Relaxed structures from a DFT study of B substituting for Si at the metastable form of the coincidence interface of C54 TiSi2(001) with N-terminated wurtzite AlN(000-1)

They can include metastable forms and reference structures, such as a clean host or a free molecule. Learned potentials proposed many of the starting structures, and made any amorphous part.

A periodic cell (Al36BN36Si53Ti27), relaxed in r2SCAN with the first 30 atoms held:
153
Lattice="9.5153 0 0 4.7153 8.2648 0 0.8578 1.5843 25.1035" pbc="T T T"
N 3.264 2.288 20.747
N 4.846 5.055 20.742
N 11.171 5.067 20.727
N 8.016 5.071 20.821
N 9.573 7.799 20.839
N 6.41 7.801 20.876
N 6.425 2.31 20.958
N 9.617 2.317 20.951
N 12.746 7.788 20.97
Al 4.761 3.267 21.393
Al 11.278 3.281 21.377
Al 6.401 5.943 21.395
Al 12.765 5.861 21.38
Al 9.617 5.959 21.353
Al 7.999 8.756 21.404
Al 8.016 3.275 21.486
Al 11.121 8.715 21.503
Al 14.354 8.726 21.539
Si 3.304 4.128 23.579
Ti 5.778 2.685 23.942
Si 5.774 5.519 23.864
Si 10.285 5.495 23.869
Si 7.996 9.505 23.86
Ti 10.445 2.698 23.997
Si 8.1 3.957 23.974
Ti 8.064 6.863 24.004
Ti 12.829 6.898 23.989
Si 5.597 8.288 24.005
Si 10.604 8.311 23.977
Si 12.884 9.576 24.112
Si 3.615 1.792 0.92
Ti 10.815 3.183 0.864
Si 6.073 0.442 1.02
Si 1.37 0.455 0.976
Si 8.416 1.79 1.024
Ti 6.048 3.191 0.975
Si 3.707 4.58 0.972
Si 8.47 4.583 0.984
Si 5.981 5.925 1.006
Si 10.76 5.919 1.016
Ti 8.397 7.313 0.965
Ti 13.17 7.312 1.114
Si 3.726 0.467 3.105
Si 1.26 1.809 3.099
Si 6.021 1.798 3.138
Ti 3.681 3.172 3.12
Ti 8.427 3.197 3.146
Si 10.85 4.544 3.101
Si 6.083 4.58 3.14
Si 8.379 5.931 3.131
Ti 6.027 7.327 3.135
Ti 10.797 7.309 3.148
Si 8.469 0.468 3.175
Si 3.63 5.882 3.174
Si 9.551 7.989 5.249
Ti 2.494 1.125 5.264
Ti 7.248 1.127 5.281
Si 4.894 2.515 5.272
Si 9.665 2.506 5.272
Si 2.447 3.839 5.264
Si 7.21 3.866 5.278
Ti 4.854 5.242 5.296
Ti 9.616 5.23 5.255
Si 12.011 6.642 5.277
Si 7.254 6.655 5.273
Si 4.81 8 5.271
Ti 4.896 1.088 7.397
Ti 9.678 1.107 7.419
Si 2.522 2.526 7.436
Si 7.258 2.524 7.403
Si 4.853 3.836 7.429
Si 9.66 3.851 7.445
Ti 7.22 5.27 7.412
Ti 12.037 5.253 7.385
Si 9.626 6.63 7.366
Si 4.862 6.704 7.406
Si 7.185 7.986 7.419
Si 11.971 7.992 7.433
Si 8.436 1.869 9.409
Si 10.807 5.966 9.437
Si 3.747 1.858 9.466
Si 8.514 4.605 9.484
Si 5.946 6.06 9.54
Ti 6.113 3.2 9.624
Si 3.821 4.666 9.551
Ti 8.338 7.248 9.591
Si 10.706 8.514 9.556
Ti 13.112 7.379 9.684
Si 6.05 8.576 9.729
Ti 10.841 3.154 9.798
Si 6.946 0.997 11.55
Ti 3.937 3.184 11.541
Si 9.369 0.809 11.584
Ti 8.32 3.223 11.584
Si 7.014 5.439 11.565
Ti 9.653 5.609 11.576
Si 7.979 8.917 11.558
Si 12.302 5.551 11.683
B 11.143 3.764 12.037
N 6.426 5.91 13.328
N 11.184 8.767 13.319
N 7.963 8.695 13.417
N 14.362 8.712 13.383
N 4.78 3.202 13.468
N 11.203 3.243 13.514
N 12.766 5.98 13.463
N 8.053 3.192 13.618
N 9.603 6.01 13.588
Al 6.4 7.734 13.929
Al 6.411 2.336 13.977
Al 9.63 2.276 14.044
Al 4.834 5.03 13.96
Al 8.034 5.036 14.015
Al 9.602 7.828 13.958
Al 12.752 7.812 13.953
Al 3.242 2.264 14.058
Al 11.168 5.083 14.068
N 3.245 2.279 15.937
N 6.424 2.289 15.898
N 9.626 2.271 15.936
N 4.842 5.059 15.883
N 7.996 5.058 15.927
N 6.395 7.789 15.852
N 12.749 7.829 15.867
N 9.594 7.851 15.88
N 11.189 5.057 15.959
Al 4.853 3.213 16.445
Al 9.583 5.999 16.431
Al 8.016 3.206 16.452
Al 11.182 3.213 16.488
Al 6.42 5.971 16.464
Al 12.776 5.996 16.452
Al 7.982 8.705 16.46
Al 11.17 8.745 16.488
Al 14.337 8.714 16.49
N 4.862 3.213 18.349
N 9.584 5.994 18.337
N 8.021 3.208 18.393
N 11.179 3.212 18.374
N 6.425 5.986 18.358
N 12.775 6.003 18.35
N 7.983 8.709 18.357
N 11.178 8.735 18.411
N 14.332 8.725 18.412
Al 3.266 2.291 18.879
Al 4.842 5.058 18.878
Al 8.012 5.061 18.909
Al 11.176 5.069 18.853
Al 9.577 7.809 18.932
Al 6.436 2.307 18.983
Al 9.609 2.301 18.988
Al 6.408 7.803 18.966
Al 12.756 7.806 19.006

A periodic cell (Al36BN36Si53Ti27), relaxed in r2SCAN with the first 30 atoms held:
153
Lattice="9.5153 0 0 4.7153 8.2648 0 0.8578 1.5843 25.1035" pbc="T T T"
N 3.264 2.288 20.747
N 4.846 5.055 20.742
N 11.171 5.067 20.727
N 8.016 5.071 20.821
N 9.573 7.799 20.839
N 6.41 7.801 20.876
N 6.425 2.31 20.958
N 9.617 2.317 20.951
N 12.746 7.788 20.97
Al 4.761 3.267 21.393
Al 11.278 3.281 21.377
Al 6.401 5.943 21.395
Al 12.765 5.861 21.38
Al 9.617 5.959 21.353
Al 7.999 8.756 21.404
Al 8.016 3.275 21.486
Al 11.121 8.715 21.503
Al 14.354 8.726 21.539
Si 3.304 4.128 23.579
Ti 5.778 2.685 23.942
Si 5.774 5.519 23.864
Si 10.285 5.495 23.869
Si 7.996 9.505 23.86
Ti 10.445 2.698 23.997
Si 8.1 3.957 23.974
Ti 8.064 6.863 24.004
Ti 12.829 6.898 23.989
Si 5.597 8.288 24.005
Si 10.604 8.311 23.977
Si 12.884 9.576 24.112
Si 3.624 1.813 0.904
Ti 10.825 3.201 0.856
Si 1.379 0.472 0.962
Si 6.077 0.46 1.004
Si 8.428 1.809 1.011
Ti 6.058 3.21 0.96
Si 3.716 4.6 0.959
Si 8.479 4.599 0.973
Si 5.994 5.944 0.995
Si 10.773 5.938 1.005
Ti 8.405 7.331 0.954
Ti 13.182 7.33 1.1
Si 3.74 0.49 3.079
Si 8.492 0.486 3.145
Si 1.281 1.833 3.079
Si 6.038 1.825 3.109
Ti 3.694 3.196 3.091
Ti 8.441 3.217 3.124
Si 6.101 4.598 3.112
Si 10.859 4.568 3.085
Si 8.397 5.952 3.118
Ti 6.046 7.348 3.111
Ti 10.814 7.331 3.122
Si 3.643 5.91 3.151
Ti 2.52 1.144 5.236
Ti 7.271 1.16 5.224
Si 4.912 2.544 5.235
Si 9.677 2.535 5.239
Si 2.48 3.878 5.218
Si 7.238 3.907 5.248
Ti 4.88 5.28 5.244
Ti 9.646 5.288 5.242
Si 4.836 8.032 5.243
Si 9.576 8.03 5.213
Si 7.28 6.69 5.253
Si 12.038 6.703 5.252
Ti 4.932 1.127 7.347
Si 7.249 2.524 7.35
Ti 12.054 5.271 7.321
Ti 9.719 1.153 7.383
Si 2.569 2.538 7.37
Si 4.859 3.89 7.364
Si 9.641 3.902 7.369
Ti 7.215 5.304 7.391
Si 4.873 6.732 7.351
Si 9.642 6.727 7.38
Si 7.205 7.999 7.414
Si 11.981 8.05 7.376
Si 8.362 1.816 9.338
Si 10.777 5.913 9.347
Si 3.761 1.862 9.408
Ti 10.801 3.151 9.532
Ti 6.111 3.313 9.505
Si 8.508 4.589 9.456
Si 3.793 4.675 9.474
Si 5.939 6.122 9.536
Ti 8.358 7.272 9.617
Ti 13.095 7.382 9.591
Si 6.048 8.612 9.713
B 11.181 7.124 10.868
Ti 8.155 3.105 11.508
Ti 4.191 3.208 11.464
Si 6.719 0.752 11.594
Si 9.325 0.812 11.595
Si 6.978 5.427 11.562
Ti 9.644 5.602 11.573
Si 8.146 8.951 11.602
Si 12.367 5.701 11.771
Si 11.229 3.577 11.943
N 6.416 5.907 13.341
N 7.972 8.698 13.426
N 11.175 8.742 13.437
N 14.346 8.697 13.401
N 4.795 3.214 13.505
N 12.749 5.995 13.539
N 8.012 3.159 13.599
N 9.575 5.958 13.607
N 11.147 3.2 13.707
Al 6.397 7.736 13.934
Al 6.397 2.313 14.027
Al 4.834 5.031 14
Al 8.006 4.994 14.025
Al 9.593 7.785 13.996
Al 12.749 7.821 14.032
Al 9.561 2.248 14.097
Al 3.256 2.274 14.063
Al 11.142 5.077 14.14
N 6.415 2.279 15.939
N 7.982 5.034 15.943
N 4.833 5.056 15.914
N 6.391 7.784 15.862
N 9.581 7.825 15.909
N 12.747 7.821 15.924
N 3.254 2.266 15.958
N 9.588 2.251 15.983
N 11.179 5.054 16.01
Al 4.844 3.205 16.468
Al 7.998 3.193 16.497
Al 11.172 3.19 16.486
Al 6.416 5.966 16.478
Al 9.562 5.981 16.461
Al 12.771 5.989 16.488
Al 7.977 8.699 16.474
Al 11.158 8.733 16.513
Al 14.333 8.702 16.526
N 4.857 3.21 18.367
N 8.013 3.203 18.422
N 11.174 3.202 18.378
N 6.422 5.983 18.368
N 9.573 5.985 18.357
N 12.771 5.996 18.375
N 7.979 8.702 18.369
N 11.171 8.728 18.43
N 14.331 8.716 18.437
Al 3.26 2.286 18.881
Al 4.84 5.053 18.884
Al 8.005 5.056 18.921
Al 11.17 5.058 18.855
Al 9.57 7.802 18.939
Al 6.428 2.301 18.995
Al 9.607 2.296 18.995
Al 6.406 7.798 18.976
Al 12.751 7.8 19.016

A periodic cell (Al36BN36Si53Ti27), relaxed in r2SCAN with the first 30 atoms held:
153
Lattice="9.5153 0 0 4.7153 8.2648 0 0.8578 1.5843 25.1035" pbc="T T T"
N 3.264 2.288 20.747
N 4.846 5.055 20.742
N 11.171 5.067 20.727
N 8.016 5.071 20.821
N 9.573 7.799 20.839
N 6.41 7.801 20.876
N 6.425 2.31 20.958
N 9.617 2.317 20.951
N 12.746 7.788 20.97
Al 4.761 3.267 21.393
Al 11.278 3.281 21.377
Al 6.401 5.943 21.395
Al 12.765 5.861 21.38
Al 9.617 5.959 21.353
Al 7.999 8.756 21.404
Al 8.016 3.275 21.486
Al 11.121 8.715 21.503
Al 14.354 8.726 21.539
Si 3.304 4.128 23.579
Ti 5.778 2.685 23.942
Si 5.774 5.519 23.864
Si 10.285 5.495 23.869
Si 7.996 9.505 23.86
Ti 10.445 2.698 23.997
Si 8.1 3.957 23.974
Ti 8.064 6.863 24.004
Ti 12.829 6.898 23.989
Si 5.597 8.288 24.005
Si 10.604 8.311 23.977
Si 12.884 9.576 24.112
Si 3.613 1.807 0.897
Ti 10.812 3.196 0.855
Si 1.367 0.467 0.962
Si 6.066 0.455 1
Si 8.418 1.804 1.009
Ti 6.047 3.206 0.957
Si 3.706 4.593 0.952
Si 8.468 4.595 0.973
Si 5.985 5.943 0.989
Si 10.762 5.931 1
Ti 8.396 7.326 0.951
Ti 13.171 7.327 1.097
Si 3.708 0.486 3.076
Si 8.46 0.483 3.147
Si 1.247 1.826 3.075
Si 6.009 1.817 3.096
Ti 3.66 3.192 3.078
Ti 8.412 3.215 3.119
Si 6.063 4.595 3.108
Si 10.828 4.56 3.083
Si 3.619 5.9 3.14
Si 8.367 5.949 3.108
Ti 6.013 7.343 3.11
Ti 10.783 7.324 3.111
Ti 2.485 1.15 5.228
Ti 7.228 1.152 5.225
Si 9.649 2.534 5.233
Si 4.88 2.557 5.193
Si 2.437 3.871 5.223
Si 7.194 3.908 5.233
Ti 4.838 5.276 5.248
Ti 9.6 5.266 5.228
Si 7.236 6.676 5.244
Si 11.998 6.663 5.225
Si 4.798 8.015 5.243
Si 9.547 7.997 5.195
Ti 4.81 1.15 7.254
Si 7.236 2.555 7.331
Ti 12.003 5.277 7.337
Si 11.957 8.009 7.337
Ti 9.641 1.143 7.374
Si 2.512 2.54 7.403
Si 4.816 3.863 7.366
Si 9.581 3.887 7.384
Ti 7.179 5.302 7.389
Si 4.839 6.71 7.38
Si 9.584 6.664 7.356
Si 7.14 8.001 7.376
Si 10.706 8.836 9.287
Si 8.324 1.802 9.38
Si 10.769 5.843 9.395
Si 3.635 1.787 9.475
Ti 6.09 3.242 9.536
Si 3.768 4.613 9.488
Si 8.453 4.627 9.486
Si 5.926 6.093 9.548
Ti 10.733 3.133 9.577
Ti 8.401 7.326 9.553
Ti 13.009 7.332 9.649
Si 5.965 8.601 9.615
B 10.587 7.453 10.655
Ti 4.226 3.154 11.529
Si 9.283 0.745 11.58
Ti 8.172 3.144 11.56
Si 6.956 5.432 11.597
Ti 9.66 5.609 11.599
Si 11.503 8.971 11.703
Si 12.653 5.566 11.763
Si 11.268 3.614 11.946
N 6.45 5.913 13.357
N 14.36 8.709 13.382
N 4.827 3.173 13.523
N 11.214 8.726 13.476
N 8.047 3.169 13.606
N 9.621 5.969 13.595
N 12.801 5.98 13.556
N 8.017 8.735 13.605
N 11.184 3.212 13.7
Al 6.475 7.793 13.922
Al 4.874 5.007 14.009
Al 8.043 5.014 14.046
Al 9.565 7.826 14
Al 3.275 2.227 14.125
Al 9.606 2.249 14.105
Al 6.43 2.303 14.056
Al 11.187 5.088 14.144
Al 12.796 7.801 14.052
N 4.862 5.043 15.925
N 6.383 7.775 15.883
N 9.625 7.809 15.941
N 12.774 7.815 15.937
N 3.272 2.298 16.015
N 6.442 2.276 15.957
N 9.614 2.253 15.988
N 8.009 5.038 15.953
N 11.202 5.057 16.016
Al 7.995 8.694 16.426
Al 4.868 3.205 16.491
Al 8.023 3.195 16.506
Al 11.192 3.2 16.506
Al 6.432 5.972 16.483
Al 9.593 5.987 16.476
Al 12.798 5.982 16.492
Al 11.181 8.721 16.524
Al 14.356 8.698 16.537
N 4.876 3.209 18.387
N 8.027 3.203 18.429
N 11.179 3.206 18.395
N 6.435 5.98 18.376
N 9.586 5.98 18.371
N 12.785 5.994 18.381
N 7.989 8.7 18.357
N 11.187 8.728 18.443
N 14.34 8.719 18.449
Al 3.27 2.278 18.869
Al 4.854 5.052 18.886
Al 8.016 5.056 18.921
Al 11.181 5.059 18.858
Al 9.576 7.804 18.929
Al 6.441 2.299 18.996
Al 9.617 2.296 18.998
Al 6.422 7.8 18.967
Al 12.763 7.799 19.016

A periodic cell (Al36BN36Si53Ti27), relaxed in r2SCAN with the first 30 atoms held:
153
Lattice="9.5153 0 0 4.7153 8.2648 0 0.8578 1.5843 25.1035" pbc="T T T"
N 3.264 2.288 20.747
N 4.846 5.055 20.742
N 11.171 5.067 20.727
N 8.016 5.071 20.821
N 9.573 7.799 20.839
N 6.41 7.801 20.876
N 6.425 2.31 20.958
N 9.617 2.317 20.951
N 12.746 7.788 20.97
Al 4.761 3.267 21.393
Al 11.278 3.281 21.377
Al 6.401 5.943 21.395
Al 12.765 5.861 21.38
Al 9.617 5.959 21.353
Al 7.999 8.756 21.404
Al 8.016 3.275 21.486
Al 11.121 8.715 21.503
Al 14.354 8.726 21.539
Si 3.304 4.128 23.579
Ti 5.778 2.685 23.942
Si 5.774 5.519 23.864
Si 10.285 5.495 23.869
Si 7.996 9.505 23.86
Ti 10.445 2.698 23.997
Si 8.1 3.957 23.974
Ti 8.064 6.863 24.004
Ti 12.829 6.898 23.989
Si 5.597 8.288 24.005
Si 10.604 8.311 23.977
Si 12.884 9.576 24.112
Si 3.634 1.824 0.91
Ti 10.833 3.212 0.854
Si 1.387 0.483 0.96
Si 6.088 0.473 1.01
Si 8.435 1.821 1.012
Ti 6.067 3.22 0.965
Si 3.726 4.608 0.96
Si 8.488 4.613 0.971
Si 6.003 5.957 0.995
Si 10.781 5.952 1.008
Ti 8.415 7.345 0.955
Ti 13.19 7.342 1.103
Si 3.759 0.505 3.084
Si 8.506 0.504 3.148
Si 1.296 1.847 3.077
Si 6.055 1.836 3.119
Ti 3.715 3.208 3.1
Ti 8.459 3.233 3.121
Si 6.114 4.614 3.117
Si 10.881 4.575 3.082
Si 8.411 5.969 3.111
Ti 10.832 7.345 3.134
Ti 6.061 7.363 3.111
Si 3.664 5.92 3.159
Ti 2.538 1.174 5.231
Ti 7.295 1.177 5.242
Si 4.938 2.567 5.245
Si 9.707 2.563 5.228
Si 2.503 3.906 5.235
Si 7.261 3.928 5.245
Ti 9.662 5.301 5.217
Si 7.301 6.711 5.245
Si 4.851 8.043 5.238
Si 9.595 8.044 5.231
Ti 4.904 5.299 5.264
Si 12.066 6.702 5.262
Si 7.299 2.567 7.349
Ti 4.967 1.145 7.369
Ti 9.772 1.165 7.36
Si 2.618 2.571 7.362
Si 4.92 3.906 7.395
Si 9.689 3.956 7.357
Ti 7.271 5.332 7.379
Ti 12.082 5.312 7.37
Si 9.691 6.7 7.354
Si 4.924 6.754 7.369
Si 7.259 8.04 7.397
Si 12.01 8.07 7.416
Si 8.604 2.029 9.296
Si 3.807 1.927 9.428
Ti 10.897 3.256 9.497
Si 3.861 4.72 9.524
Si 8.573 4.683 9.457
Si 6.006 6.132 9.515
Si 10.885 6.061 9.454
Ti 6.188 3.258 9.561
Ti 8.404 7.335 9.585
Ti 13.186 7.482 9.616
Si 10.798 8.667 9.596
Si 6.093 8.641 9.747
B 7.496 1.238 10.765
Ti 4.146 3.22 11.509
Ti 8.354 3.231 11.542
Si 9.292 0.765 11.609
Si 7.003 5.439 11.565
Ti 9.655 5.718 11.582
Si 8.133 8.932 11.611
Si 12.398 5.651 11.711
Si 11.168 3.558 11.947
N 6.417 5.9 13.324
N 7.943 8.687 13.428
N 14.293 8.689 13.382
N 4.792 3.195 13.468
N 12.758 5.969 13.502
N 8.022 3.164 13.563
N 9.577 5.978 13.608
N 11.141 3.192 13.704
N 11.116 8.7 13.682
Al 6.366 7.732 13.929
Al 6.403 2.24 13.987
Al 4.832 5.016 13.99
Al 8.014 4.998 14.031
Al 12.669 7.813 14.02
Al 9.55 2.235 14.106
Al 3.251 2.254 14.068
Al 11.145 5.087 14.129
Al 9.586 7.804 14.059
N 6.415 2.307 15.939
N 4.83 5.043 15.902
N 7.978 5.027 15.941
N 6.371 7.779 15.855
N 12.765 7.788 15.938
N 9.58 2.243 15.984
N 3.249 2.259 15.957
N 11.174 5.05 16.004
N 9.523 7.796 15.972
Al 11.147 8.725 16.421
Al 4.849 3.198 16.467
Al 7.985 3.19 16.501
Al 11.167 3.187 16.483
Al 6.408 5.96 16.472
Al 9.553 5.971 16.478
Al 12.771 5.979 16.488
Al 7.952 8.689 16.491
Al 14.317 8.687 16.527
N 4.85 3.206 18.37
N 8.011 3.201 18.428
N 11.169 3.198 18.378
N 6.417 5.979 18.366
N 9.57 5.971 18.372
N 12.768 5.984 18.379
N 7.962 8.704 18.384
N 11.166 8.725 18.402
N 14.326 8.714 18.442
Al 3.255 2.284 18.88
Al 4.836 5.048 18.883
Al 8 5.051 18.921
Al 11.168 5.052 18.855
Al 9.571 7.803 18.918
Al 6.423 2.287 18.974
Al 9.603 2.292 18.991
Al 6.398 7.795 18.976
Al 12.737 7.799 18.995

A periodic cell (Al36BN36Si53Ti27), relaxed in r2SCAN with the first 30 atoms held:
153
Lattice="9.5153 0 0 4.7153 8.2648 0 0.8578 1.5843 25.1035" pbc="T T T"
N 3.264 2.288 20.747
N 4.846 5.055 20.742
N 11.171 5.067 20.727
N 8.016 5.071 20.821
N 9.573 7.799 20.839
N 6.41 7.801 20.876
N 6.425 2.31 20.958
N 9.617 2.317 20.951
N 12.746 7.788 20.97
Al 4.761 3.267 21.393
Al 11.278 3.281 21.377
Al 6.401 5.943 21.395
Al 12.765 5.861 21.38
Al 9.617 5.959 21.353
Al 7.999 8.756 21.404
Al 8.016 3.275 21.486
Al 11.121 8.715 21.503
Al 14.354 8.726 21.539
Si 3.304 4.128 23.579
Ti 5.778 2.685 23.942
Si 5.774 5.519 23.864
Si 10.285 5.495 23.869
Si 7.996 9.505 23.86
Ti 10.445 2.698 23.997
Si 8.1 3.957 23.974
Ti 8.064 6.863 24.004
Ti 12.829 6.898 23.989
Si 5.597 8.288 24.005
Si 10.604 8.311 23.977
Si 12.884 9.576 24.112
Si 3.608 1.782 0.912
Ti 10.809 3.174 0.86
Si 1.365 0.441 0.974
Si 6.067 0.43 1.017
Si 8.409 1.78 1.02
Ti 6.039 3.181 0.972
Si 3.703 4.575 0.969
Si 8.463 4.57 0.981
Si 5.974 5.914 1.008
Si 10.754 5.91 1.011
Ti 8.389 7.301 0.958
Ti 13.164 7.304 1.111
Si 3.713 0.451 3.088
Si 1.244 1.798 3.086
Si 6.013 1.784 3.128
Ti 3.666 3.157 3.106
Ti 8.415 3.183 3.142
Si 10.836 4.533 3.095
Si 6.074 4.565 3.136
Si 8.36 5.915 3.119
Ti 6.009 7.318 3.139
Ti 10.786 7.296 3.143
Si 8.464 0.456 3.175
Si 3.615 5.872 3.17
Ti 2.483 1.105 5.232
Si 2.436 3.818 5.239
Ti 9.592 5.219 5.238
Si 9.529 7.974 5.233
Ti 7.231 1.103 5.271
Si 4.877 2.493 5.251
Si 9.64 2.465 5.274
Si 7.2 3.823 5.287
Ti 4.845 5.235 5.283
Si 7.237 6.638 5.266
Si 12.003 6.637 5.272
Si 4.791 8.004 5.298
Ti 4.877 1.062 7.381
Si 7.198 2.425 7.392
Si 2.519 2.474 7.387
Si 4.855 3.818 7.394
Si 9.639 3.849 7.353
Ti 12.007 5.222 7.36
Ti 7.19 5.251 7.397
Si 9.607 6.632 7.352
Si 4.84 6.674 7.414
Si 7.141 7.974 7.39
Ti 9.605 1.146 7.495
Si 11.978 7.993 7.466
B 8.503 2.782 8.933
Si 3.741 1.86 9.432
Si 10.813 5.901 9.402
Ti 10.751 3.096 9.539
Si 3.78 4.593 9.49
Si 8.478 4.748 9.527
Si 5.935 6.025 9.546
Si 10.684 8.463 9.537
Ti 6.133 3.184 9.577
Ti 8.299 7.295 9.569
Ti 13.102 7.282 9.694
Si 5.994 8.556 9.703
Si 6.965 1.033 11.484
Ti 4.145 3.184 11.491
Ti 8.34 3.267 11.514
Ti 9.634 5.713 11.541
Si 9.407 0.832 11.577
Si 7.021 5.498 11.588
Si 7.998 8.967 11.576
Si 12.423 5.629 11.712
Si 11.176 3.589 11.932
N 6.429 5.933 13.348
N 11.217 8.797 13.262
N 7.972 8.714 13.427
N 14.356 8.734 13.384
N 4.806 3.222 13.485
N 12.775 5.995 13.508
N 8.059 3.2 13.566
N 9.624 6.034 13.593
N 11.157 3.23 13.698
Al 6.403 7.758 13.938
Al 9.617 7.853 13.95
Al 6.43 2.353 13.97
Al 4.849 5.044 13.985
Al 8.055 5.047 13.999
Al 12.76 7.832 13.959
Al 3.259 2.288 14.055
Al 9.585 2.272 14.103
Al 11.167 5.114 14.114
N 3.263 2.287 15.947
N 6.437 2.298 15.893
N 4.848 5.069 15.9
N 8.004 5.062 15.92
N 6.397 7.804 15.859
N 12.749 7.842 15.872
N 9.607 7.868 15.874
N 9.601 2.271 15.979
N 11.193 5.075 15.991
Al 9.584 6.013 16.438
Al 4.861 3.218 16.45
Al 8.011 3.219 16.482
Al 11.185 3.215 16.48
Al 6.429 5.982 16.465
Al 12.782 6.008 16.465
Al 7.991 8.72 16.46
Al 14.335 8.717 16.512
Al 11.177 8.758 16.497
N 9.583 6.002 18.341
N 4.868 3.217 18.354
N 8.019 3.217 18.409
N 11.182 3.215 18.372
N 6.43 5.992 18.358
N 12.78 6.011 18.359
N 7.987 8.712 18.358
N 11.181 8.742 18.416
N 14.334 8.726 18.425
Al 3.268 2.295 18.877
Al 4.847 5.062 18.878
Al 8.014 5.069 18.916
Al 11.178 5.072 18.85
Al 9.579 7.814 18.936
Al 6.436 2.312 18.992
Al 9.613 2.306 18.989
Al 6.412 7.807 18.969
Al 12.757 7.809 19.015

A periodic cell (Al36BN36Si53Ti27), relaxed in r2SCAN with the first 30 atoms held:
153
Lattice="9.5153 0 0 4.7153 8.2648 0 0.8578 1.5843 25.1035" pbc="T T T"
N 3.264 2.288 20.747
N 4.846 5.055 20.742
N 11.171 5.067 20.727
N 8.016 5.071 20.821
N 9.573 7.799 20.839
N 6.41 7.801 20.876
N 6.425 2.31 20.958
N 9.617 2.317 20.951
N 12.746 7.788 20.97
Al 4.761 3.267 21.393
Al 11.278 3.281 21.377
Al 6.401 5.943 21.395
Al 12.765 5.861 21.38
Al 9.617 5.959 21.353
Al 7.999 8.756 21.404
Al 8.016 3.275 21.486
Al 11.121 8.715 21.503
Al 14.354 8.726 21.539
Si 3.304 4.128 23.579
Ti 5.778 2.685 23.942
Si 5.774 5.519 23.864
Si 10.285 5.495 23.869
Si 7.996 9.505 23.86
Ti 10.445 2.698 23.997
Si 8.1 3.957 23.974
Ti 8.064 6.863 24.004
Ti 12.829 6.898 23.989
Si 5.597 8.288 24.005
Si 10.604 8.311 23.977
Si 12.884 9.576 24.112
Si 3.62 1.815 0.914
Ti 10.82 3.203 0.859
Si 1.375 0.473 0.971
Si 6.081 0.458 1.019
Si 8.421 1.81 1.018
Ti 6.054 3.21 0.971
Si 3.715 4.601 0.971
Si 8.477 4.606 0.979
Si 5.986 5.946 1.002
Si 10.767 5.945 1.016
Ti 8.402 7.335 0.959
Ti 13.177 7.333 1.11
Si 3.731 0.492 3.096
Si 1.26 1.836 3.083
Si 6.026 1.821 3.132
Ti 3.682 3.195 3.116
Ti 8.426 3.224 3.133
Si 6.085 4.606 3.131
Si 10.848 4.567 3.093
Si 8.374 5.959 3.121
Ti 6.026 7.355 3.13
Si 8.467 0.495 3.165
Si 3.62 5.91 3.169
Ti 10.793 7.335 3.16
Ti 2.5 1.152 5.235
Si 9.662 2.535 5.244
Ti 9.619 5.285 5.228
Ti 7.25 1.16 5.273
Si 4.899 2.529 5.275
Si 2.467 3.879 5.254
Si 7.216 3.9 5.258
Ti 4.856 5.291 5.274
Si 7.263 6.706 5.267
Si 12.018 6.685 5.298
Si 4.798 8.041 5.26
Si 9.547 8.054 5.285
Si 2.469 2.507 7.338
Si 4.948 3.903 7.34
Ti 9.674 1.158 7.424
Si 7.253 2.538 7.388
Si 9.629 3.922 7.359
Ti 7.207 5.313 7.398
Ti 12.048 5.257 7.403
Si 9.611 6.674 7.35
Si 4.859 6.763 7.383
Si 7.202 8.051 7.44
Ti 4.832 1.202 7.507
Si 11.919 8.048 7.455
B 3.723 3.131 8.837
Si 8.418 1.9 9.408
Si 8.515 4.591 9.45
Si 10.779 5.981 9.398
Ti 10.829 3.205 9.479
Si 5.956 6.13 9.511
Ti 6.139 3.326 9.566
Ti 8.321 7.187 9.575
Si 3.911 4.926 9.714
Ti 13.065 7.439 9.683
Si 6.037 8.609 9.732
Si 10.557 8.567 9.662
Ti 4.178 3.018 11.357
Si 7.029 5.426 11.544
Ti 9.645 5.642 11.535
Si 8.138 8.836 11.521
Si 9.354 0.803 11.614
Si 6.95 0.985 11.581
Ti 8.326 3.212 11.566
Si 12.336 5.646 11.719
Si 11.194 3.517 11.911
N 6.435 5.89 13.316
N 11.201 8.742 13.345
N 4.79 3.175 13.397
N 7.976 8.679 13.376
N 14.359 8.679 13.407
N 12.784 5.945 13.477
N 8.049 3.177 13.621
N 9.617 5.99 13.585
N 11.166 3.176 13.68
Al 4.856 4.991 13.948
Al 6.413 7.717 13.92
Al 3.265 2.249 14.035
Al 6.418 2.319 13.978
Al 8.045 5.017 14.006
Al 9.61 7.808 13.964
Al 12.762 7.785 13.978
Al 9.583 2.231 14.1
Al 11.162 5.062 14.101
N 6.405 7.774 15.847
N 3.269 2.256 15.93
N 6.423 2.273 15.899
N 4.85 5.032 15.873
N 8.003 5.041 15.926
N 9.596 7.832 15.881
N 12.751 7.802 15.881
N 9.604 2.24 15.979
N 11.194 5.043 15.977
Al 9.583 5.983 16.441
Al 4.857 3.192 16.458
Al 8.01 3.194 16.47
Al 11.187 3.184 16.475
Al 6.427 5.955 16.459
Al 12.785 5.971 16.462
Al 7.989 8.691 16.464
Al 11.172 8.728 16.491
Al 14.34 8.687 16.507
N 9.585 5.984 18.342
N 4.865 3.203 18.356
N 8.018 3.201 18.403
N 11.183 3.199 18.367
N 6.426 5.977 18.354
N 12.78 5.989 18.355
N 7.986 8.699 18.359
N 11.18 8.726 18.413
N 14.334 8.708 18.422
Al 3.266 2.281 18.881
Al 4.846 5.049 18.882
Al 8.013 5.054 18.913
Al 11.178 5.055 18.852
Al 9.579 7.8 18.935
Al 6.437 2.298 18.991
Al 9.611 2.291 18.986
Al 6.411 7.793 18.97
Al 12.757 7.794 19.01
